Relaxed structures: P-3m1 Rb2PtC2(10-10) on F-43m ZnTe(110)

6 cells of Rb2PtC2(10-10) on 6 of ZnTe(110), with [1-210] along [1-1-1]; the film is strained by −1.5% and −4.3% in the plane and +2.9% along its normal. The learned potential PET-MAD placed the film on the substrate, for up to three pairs of terminations. DFT then relaxed up to 6 Å on each side of the interface, with the rest of the substrate held and the rest of the film rigid, and the same atoms of each slab alone.

The interface (60 C, 30 Pt, 60 Rb, 54 Te and 54 Zn atoms), relaxed in r2SCAN+rVV10:
258
Lattice="8.606 6.0853 0 -8.606 12.1707 0 0 0 56" pbc="T T F"
Te -2.155 4.4 6.654
Te 2.148 4.4 6.654
Te -6.458 10.485 6.654
Te -2.155 10.485 6.654
Te 2.148 10.485 6.654
Te -2.155 16.57 6.654
Zn -0.005 5.62 7.382
Zn 4.298 5.62 7.382
Zn -4.308 11.705 7.382
Zn -0.005 11.705 7.382
Zn 4.298 11.705 7.382
Zn -0.005 17.79 7.382
Zn -2.153 3.059 8.915
Zn 2.15 3.059 8.915
Zn -6.456 9.144 8.915
Zn -2.153 9.144 8.915
Zn 2.15 9.144 8.915
Zn -2.153 15.23 8.915
Te -0.003 1.528 9.02
Te -4.306 7.614 9.02
Te -0.003 7.614 9.02
Te 4.3 7.613 9.02
Te -4.306 13.699 9.02
Te -0.003 13.699 9.02
Te -2.151 4.547 11.123
Te 2.152 4.547 11.123
Te -6.454 10.633 11.123
Te -2.151 10.633 11.123
Te 2.152 10.633 11.123
Te -2.151 16.718 11.123
Zn 0.001 6.075 11.166
Zn 4.304 6.075 11.166
Zn -4.302 12.16 11.166
Zn 0.001 12.16 11.166
Zn 4.304 12.16 11.166
Zn 0.001 18.245 11.166
Te 0 1.521 13.289
Zn -2.151 3.043 13.289
Zn 2.152 3.043 13.289
Te -4.303 7.607 13.289
Te 0 7.607 13.289
Te 4.303 7.607 13.289
Zn -6.454 9.128 13.289
Zn -2.151 9.128 13.289
Zn 2.151 9.128 13.289
Te -4.303 13.692 13.289
Te 0 13.692 13.289
Zn -2.152 15.213 13.289
Zn 0 0 15.441
Te -2.151 4.564 15.441
Te 2.151 4.564 15.441
Te 6.454 4.564 15.441
Zn -4.303 6.085 15.441
Zn 0 6.085 15.441
Zn 4.303 6.085 15.441
Te -6.455 10.649 15.441
Te -2.152 10.649 15.441
Te 2.151 10.649 15.441
Zn -4.303 12.171 15.441
Zn 0 12.171 15.441
Te 0 1.521 17.592
Zn -2.151 3.043 17.592
Zn 2.152 3.043 17.592
Te -4.303 7.607 17.592
Te 0 7.607 17.592
Te 4.303 7.607 17.592
Zn -6.454 9.128 17.592
Zn -2.151 9.128 17.592
Zn 2.151 9.128 17.592
Te -4.303 13.692 17.592
Te 0 13.692 17.592
Zn -2.152 15.213 17.592
Zn 0.009 6.062 19.711
Zn 4.302 6.08 19.73
Te -2.152 10.638 19.744
Zn 4.299 12.143 19.708
Zn -4.31 12.155 19.717
Zn 0.01 12.156 19.72
Zn -0.004 18.241 19.719
Te -2.15 4.542 19.776
Te 2.158 4.541 19.77
Te -6.459 10.629 19.776
Te 2.151 10.621 19.781
Te -2.157 16.715 19.774
Te -0.009 1.512 21.876
Te -4.32 7.593 21.859
Te 0.029 7.61 21.854
Te 4.306 7.622 21.891
Zn -2.152 9.091 21.881
Te -4.311 13.701 21.866
Te 0.004 13.704 21.866
Zn -2.143 3.081 21.996
Zn 2.136 3.058 21.97
Zn -6.457 9.166 21.993
Zn 2.168 9.187 22.02
Zn -2.151 15.244 21.984
Zn 0.004 5.531 23.358
Zn -4.327 11.682 23.45
Zn 0.016 11.665 23.429
Zn -0.006 17.666 23.362
Zn 4.312 5.617 23.504
Zn 4.317 11.668 23.463
Te -2.163 10.466 24.106
Te 2.16 4.404 24.238
Te -2.137 4.42 24.266
Te -6.449 10.49 24.283
Te 2.157 10.518 24.311
Te -2.167 16.557 24.267
Rb 2.525 13.765 27.143
Rb -4.445 14.815 27.104
Rb 0.366 6.005 27.235
Rb 4.585 9.177 27.286
Rb -0.163 17.898 27.275
Rb -1.623 10.671 27.547
C 5.138 4.995 28.728
C -2.457 5.918 28.746
Pt 3.668 6.21 28.702
C -1.941 4.773 28.842
C 2.402 7.64 28.816
Pt -3.228 7.663 28.834
C -2.454 16.423 28.824
C 1.757 1.362 28.927
Pt -0.749 3.284 28.926
C 1.901 8.792 28.916
C -3.982 9.416 28.934
C -4.466 10.578 28.91
Pt -5.51 12.175 28.904
Pt -1.135 15.041 28.892
C 0.697 2.043 28.958
Pt 1.246 10.58 29.041
C -0.034 13.479 28.968
C 0.553 12.368 29.058
Rb 2.63 3.836 30.514
Rb 6.782 6.852 30.528
Rb -0.406 7.887 30.528
Rb -2.65 12.424 30.521
Rb 1.691 15.445 30.489
Rb 4.008 11.098 30.56
Rb 3.159 7.802 31.916
Rb -1.073 4.679 32.003
Rb -6.808 12.91 32.034
Rb -2.439 15.895 32.017
Rb -3.86 8.872 32.051
Rb 0.447 11.894 32.101
C 3.221 3.653 33.624
Pt 2.038 5.113 33.639
C 7.524 6.695 33.624
C 0.352 7.71 33.624
Pt 6.341 8.156 33.639
Pt -0.831 9.17 33.639
C 4.655 10.752 33.624
C -2.516 11.767 33.624
Pt 3.472 12.213 33.639
Pt -3.7 13.227 33.639
C 1.787 14.809 33.624
Pt 0.603 16.27 33.639
C 0.853 6.573 33.663
C 5.156 9.615 33.663
C -2.016 10.63 33.663
C 2.287 13.672 33.663
C -4.885 14.687 33.663
C -0.582 17.729 33.663
Rb 0.716 2.465 35.251
Rb 5.019 5.508 35.251
Rb -2.152 6.522 35.251
Rb 2.151 9.565 35.251
Rb -5.021 10.579 35.251
Rb -0.718 13.622 35.251
Rb 1.198 6.251 36.8
Rb 5.501 9.294 36.8
Rb -1.671 10.308 36.8
Rb 2.633 13.351 36.8
Rb -4.539 14.365 36.8
Rb -0.236 17.408 36.8
C 1.069 2.131 38.392
Pt -0.114 3.592 38.407
C -1.299 5.051 38.431
C 5.372 5.174 38.392
C -1.799 6.188 38.392
Pt 4.189 6.635 38.407
Pt -2.983 7.649 38.407
C 3.004 8.094 38.431
C -4.167 9.108 38.431
C 2.504 9.231 38.392
C -4.668 10.245 38.392
Pt 1.321 10.692 38.407
Pt -5.851 11.706 38.407
C 0.136 12.151 38.431
C -7.036 13.165 38.431
C -0.365 13.288 38.392
Pt -1.548 14.748 38.407
C -2.733 16.208 38.431
Rb 2.868 3.987 40.019
Rb 7.171 7.029 40.019
Rb -0.001 8.044 40.019
Rb 4.302 11.086 40.019
Rb -2.87 12.101 40.019
Rb 1.433 15.143 40.019
Rb -0.953 4.73 41.569
Rb 3.35 7.772 41.569
Rb -3.822 8.787 41.569
Rb 0.481 11.829 41.569
Rb -6.691 12.844 41.569
Rb -2.388 15.886 41.569
C 3.221 3.653 43.16
Pt 2.038 5.113 43.176
C 0.853 6.573 43.199
C 7.524 6.695 43.16
C 0.352 7.71 43.16
Pt 6.341 8.156 43.176
Pt -0.831 9.17 43.176
C 5.156 9.615 43.199
C -2.016 10.63 43.199
C 4.655 10.752 43.16
C -2.516 11.767 43.16
Pt 3.472 12.213 43.176
Pt -3.7 13.227 43.176
C 2.287 13.672 43.199
C -4.885 14.687 43.199
C 1.787 14.809 43.16
Pt 0.603 16.27 43.176
C -0.582 17.729 43.199
Rb 0.806 2.448 44.77
Rb 5.109 5.49 44.77
Rb -2.062 6.505 44.77
Rb 2.241 9.547 44.77
Rb -4.931 10.562 44.77
Rb -0.628 13.604 44.77
Rb 1.381 6.262 46.245
Rb 5.684 9.305 46.245
Rb -1.488 10.319 46.245
Rb 2.815 13.362 46.245
Rb -4.357 14.376 46.245
Rb -0.054 17.419 46.245
C 1.026 2.237 47.825
C 5.329 5.28 47.825
C -1.842 6.294 47.825
C 2.461 9.337 47.825
C -4.711 10.351 47.825
C -0.408 13.393 47.825
Pt -0.047 3.759 47.904
C -1.138 5.27 47.876
Pt 4.256 6.802 47.904
Pt -2.916 7.816 47.904
C 3.165 8.312 47.876
C -4.007 9.327 47.876
Pt 1.387 10.859 47.904
Pt -5.785 11.873 47.904
C 0.296 12.369 47.876
C -6.876 13.383 47.876
Pt -1.482 14.915 47.904
C -2.573 16.426 47.876
Rb 3.209 3.698 49.35
Rb 7.512 6.74 49.35
Rb 0.34 7.755 49.35
Rb 4.643 10.797 49.35
Rb -2.528 11.811 49.35
Rb 1.775 14.854 49.35

The strained slab of P-3m1 Rb2PtC2(10-10) alone (60 C, 30 Pt and 60 Rb atoms), relaxed in r2SCAN+rVV10:
150
Lattice="8.606 6.0853 0 -8.606 12.1707 0 0 0 35.84" pbc="T T F"
Rb 2.534 13.662 6.948
Rb -4.22 14.819 6.925
Rb 0.084 17.861 6.921
Rb 0.309 6.001 6.985
Rb 4.616 9.037 6.992
Rb -1.764 10.614 6.952
C 1.255 1.927 8.362
Pt -0.299 3.042 8.391
C 5.581 4.96 8.358
C -2.405 5.381 8.446
Pt 4.025 6.072 8.39
C 1.906 8.399 8.45
Pt -5.198 11.798 8.418
C -6.362 13.321 8.397
Pt -0.883 14.819 8.415
C -2.04 16.347 8.392
C -1.741 4.311 8.471
Pt -3.167 7.142 8.473
C 2.575 7.331 8.472
C -3.824 8.942 8.531
C -4.29 10.113 8.504
Pt 1.143 10.16 8.475
C 0.49 11.963 8.532
C 0.023 13.132 8.505
Rb 2.613 3.893 10.139
Rb 6.929 6.927 10.141
Rb -2.561 12.252 10.129
Rb 1.743 15.3 10.129
Rb -0.46 7.84 10.171
Rb 3.842 10.895 10.168
Rb -1.076 4.625 11.536
Rb 3.23 7.669 11.534
Rb -6.701 12.822 11.528
Rb -2.4 15.862 11.524
Rb -3.81 8.759 11.64
Rb 0.493 11.801 11.639
C 3.247 3.604 13.195
Pt 2.064 5.065 13.21
C 0.879 6.524 13.233
C 7.55 6.647 13.195
C 0.379 7.661 13.195
Pt 6.367 8.107 13.21
Pt -0.804 9.122 13.21
C 5.182 9.567 13.233
C -1.989 10.581 13.233
C 4.682 10.704 13.195
C -2.49 11.718 13.195
Pt 3.498 12.164 13.21
Pt -3.673 13.179 13.21
C 2.314 13.624 13.233
C -4.858 14.638 13.233
C 1.813 14.761 13.195
Pt 0.63 16.221 13.21
C -0.555 17.681 13.233
Rb 0.743 2.417 14.822
Rb 5.046 5.46 14.822
Rb -2.126 6.474 14.822
Rb 2.177 9.516 14.822
Rb -4.995 10.531 14.822
Rb -0.692 13.573 14.822
Rb 1.225 6.203 16.371
Rb 5.528 9.245 16.371
Rb -1.644 10.259 16.371
Rb 2.659 13.302 16.371
Rb -4.513 14.316 16.371
Rb -0.21 17.359 16.371
C 1.096 2.083 17.963
Pt -0.087 3.543 17.978
C -1.272 5.003 18.002
C 5.399 5.125 17.963
C -1.773 6.14 17.963
Pt 4.216 6.586 17.978
Pt -2.956 7.6 17.978
C 3.031 8.046 18.002
C -4.141 9.06 18.002
C 2.53 9.182 17.963
C -4.641 10.197 17.963
Pt 1.347 10.643 17.978
Pt -5.825 11.657 17.978
C 0.162 12.102 18.002
C -7.01 13.117 18.002
C -0.338 13.239 17.963
Pt -1.522 14.7 17.978
C -2.707 16.159 18.002
Rb 2.894 3.938 19.59
Rb 7.197 6.981 19.59
Rb 0.025 7.995 19.59
Rb 4.329 11.038 19.59
Rb -2.843 12.052 19.59
Rb 1.46 15.095 19.59
Rb -0.927 4.681 21.139
Rb 3.376 7.724 21.139
Rb -3.796 8.738 21.139
Rb 0.507 11.781 21.139
Rb -6.664 12.795 21.139
Rb -2.361 15.838 21.139
C 3.247 3.604 22.731
Pt 2.064 5.065 22.746
C 7.55 6.647 22.731
C 0.379 7.661 22.731
Pt 6.367 8.107 22.746
Pt -0.804 9.122 22.746
C 4.682 10.704 22.731
C -2.49 11.718 22.731
Pt 3.498 12.164 22.746
Pt -3.673 13.179 22.746
C 1.813 14.761 22.731
Pt 0.63 16.221 22.746
C 0.879 6.524 22.77
C 5.182 9.567 22.77
C -1.989 10.581 22.77
C 2.314 13.624 22.77
C -4.858 14.638 22.77
C -0.555 17.681 22.77
Rb 0.833 2.399 24.341
Rb 5.136 5.442 24.341
Rb -2.036 6.456 24.341
Rb 2.267 9.499 24.341
Rb -4.904 10.513 24.341
Rb -0.601 13.556 24.341
Rb 1.407 6.213 25.816
Rb 5.71 9.256 25.816
Rb -1.462 10.27 25.816
Rb 2.841 13.313 25.816
Rb -4.33 14.327 25.816
Rb -0.027 17.37 25.816
C 1.053 2.188 27.396
C -1.112 5.221 27.446
C 5.356 5.231 27.396
C -1.816 6.245 27.396
C 3.191 8.264 27.446
C -3.98 9.278 27.446
C 2.487 9.288 27.396
C -4.684 10.302 27.396
C 0.323 12.321 27.446
C -6.849 13.335 27.446
C -0.382 13.345 27.396
C -2.546 16.378 27.446
Pt -0.021 3.711 27.475
Pt 4.282 6.753 27.475
Pt -2.89 7.768 27.475
Pt 1.413 10.81 27.475
Pt -5.758 11.824 27.475
Pt -1.455 14.867 27.475
Rb 3.235 3.649 28.921
Rb 7.538 6.692 28.921
Rb 0.367 7.706 28.921
Rb 4.67 10.749 28.921
Rb -2.502 11.763 28.921
Rb 1.801 14.806 28.921
